Relaxed surfaces of CaNi4Ga (Cmmm)

Miller indices refer to the conventional cell with roughly a = 5.0 Å, b = 8.3 Å, c = 4.0 Å. A slab's termination, or an adsorbate's site, needn't be the most stable one. Unless it was free, the lattice is the bulk crystal's, which may come from another functional.

A (010) slab (2 Ca, 2 Ga and 8 Ni atoms), relaxed in RPBE with the first 6 atoms held:
12
Lattice="4.0289 0 0 0 5.0671 0 0 0 22.2553" pbc="T T F"
Ni 0 0 6.476
Ni 2.014 1.229 7.074
Ni 2.014 3.838 7.074
Ni 0 2.534 7.261
Ca 0 0 9.126
Ga 2.014 2.534 9.126
Ni 0 2.534 10.695
Ni 2.014 1.315 11.372
Ni 2.014 3.752 11.372
Ni 0 0 11.971
Ga 2.014 0 13.423
Ca 0 2.534 13.496

A (010) slab (2 Ca, 2 Ga and 8 Ni atoms), relaxed in RPBE with the first 6 atoms held:
12
Lattice="4.0289 0 0 0 5.0671 0 0 0 22.2553" pbc="T T F"
Ca 0 2.534 6.319
Ga 2.014 0 6.353
Ni 0 0 7.796
Ni 2.014 1.267 8.445
Ni 2.014 3.8 8.445
Ni 0 2.534 9.126
Ca 0 0 10.644
Ga 2.014 2.534 10.687
Ni 0 2.534 12.526
Ni 2.014 1.225 12.718
Ni 2.014 3.843 12.718
Ni 0 0 13.301

A (010) slab with H added as an adsorbate (4 Ca, 4 Ga, 1 H and 16 Ni atoms), relaxed in RPBE with the first 12 atoms held:
25
Lattice="4.0289 5.0671 0 -4.0289 5.0671 0 0 0 22.2553" pbc="T T F"
Ca 0 2.534 6.319
Ca 0 7.601 6.319
Ga -2.014 5.067 6.353
Ga 2.014 5.067 6.353
Ni 0 0 7.796
Ni 0 5.067 7.796
Ni -2.014 3.8 8.445
Ni 2.014 3.8 8.445
Ni -2.014 6.334 8.445
Ni 2.014 6.334 8.445
Ni 0 2.534 9.126
Ni 0 7.601 9.126
Ca -0.003 5.067 10.641
Ca 4.022 5.067 10.644
Ga -2.016 2.54 10.687
Ga -2.016 7.594 10.687
Ni -0.03 2.542 12.447
Ni -0.03 7.592 12.447
Ni 1.996 3.84 12.709
Ni 1.996 6.294 12.709
Ni -2.03 3.814 12.773
Ni -2.03 6.32 12.773
Ni 0.008 5.067 13.299
Ni 3.991 5.067 13.306
H -2.453 5.067 13.848

A (010) slab with H added as an adsorbate (4 Ca, 4 Ga, 1 H and 16 Ni atoms), relaxed in RPBE with the first 12 atoms held:
25
Lattice="4.0289 5.0671 0 -4.0289 5.0671 0 0 0 22.2553" pbc="T T F"
Ca 0 2.534 6.319
Ca 0 7.601 6.319
Ga -2.014 5.067 6.353
Ga 2.014 5.067 6.353
Ni 0 0 7.796
Ni 0 5.067 7.796
Ni -2.014 3.8 8.445
Ni 2.014 3.8 8.445
Ni -2.014 6.334 8.445
Ni 2.014 6.334 8.445
Ni 0 2.534 9.126
Ni 0 7.601 9.126
Ga -2.014 2.536 10.681
Ca -4.029 5.066 10.651
Ca 0 5.066 10.651
Ga -2.014 7.596 10.681
Ni 0 2.532 12.447
Ni 0 7.599 12.447
Ni -2.014 3.845 12.717
Ni -2.014 6.285 12.716
Ni 2.014 3.798 12.761
Ni 2.014 6.333 12.76
Ni 0.007 5.065 13.324
Ni 4.022 5.065 13.324
H 2.014 5.066 13.84

A (010) slab with N added as an adsorbate (4 Ca, 4 Ga, 1 N and 16 Ni atoms), relaxed in RPBE with the first 12 atoms held:
25
Lattice="4.0289 5.0671 0 -4.0289 5.0671 0 0 0 22.2553" pbc="T T F"
Ca 0 2.534 6.319
Ca 0 7.601 6.319
Ga -2.014 5.067 6.353
Ga 2.014 5.067 6.353
Ni 0 0 7.796
Ni 0 5.067 7.796
Ni -2.014 3.8 8.445
Ni 2.014 3.8 8.445
Ni -2.014 6.334 8.445
Ni 2.014 6.334 8.445
Ni 0 2.534 9.126
Ni 0 7.601 9.126
Ga 2.014 2.586 10.645
Ga 2.014 7.548 10.645
Ca -4.019 5.067 10.666
Ca -0.01 5.067 10.666
Ni 0 2.534 12.313
Ni 0 7.601 12.313
Ni 2.014 3.899 12.733
Ni 2.014 6.236 12.733
Ni -2.014 3.608 12.815
Ni -2.014 6.526 12.815
Ni -3.885 5.067 13.442
Ni -0.144 5.067 13.442
N -2.014 5.067 13.811

A (010) slab with N added as an adsorbate (4 Ca, 4 Ga, 1 N and 16 Ni atoms), relaxed in RPBE with the first 12 atoms held:
25
Lattice="4.0289 5.0671 0 -4.0289 5.0671 0 0 0 22.2553" pbc="T T F"
Ca 0 2.534 6.319
Ca 0 7.601 6.319
Ga -2.014 5.067 6.353
Ga 2.014 5.067 6.353
Ni 0 0 7.796
Ni 0 5.067 7.796
Ni -2.014 3.8 8.445
Ni 2.014 3.8 8.445
Ni -2.014 6.334 8.445
Ni 2.014 6.334 8.445
Ni 0 2.534 9.126
Ni 0 7.601 9.126
Ca 0 5.089 10.566
Ga -1.985 7.59 10.674
Ga 1.985 7.59 10.674
Ca 0 10.132 10.717
Ni 0 2.766 12.395
Ni 0 7.446 12.442
Ni -2.029 3.818 12.687
Ni 2.029 3.818 12.687
Ni -2.182 6.275 12.824
Ni 2.182 6.275 12.824
Ni 0 5.101 13.207
N 0 1.212 13.27
Ni 0 9.645 13.589
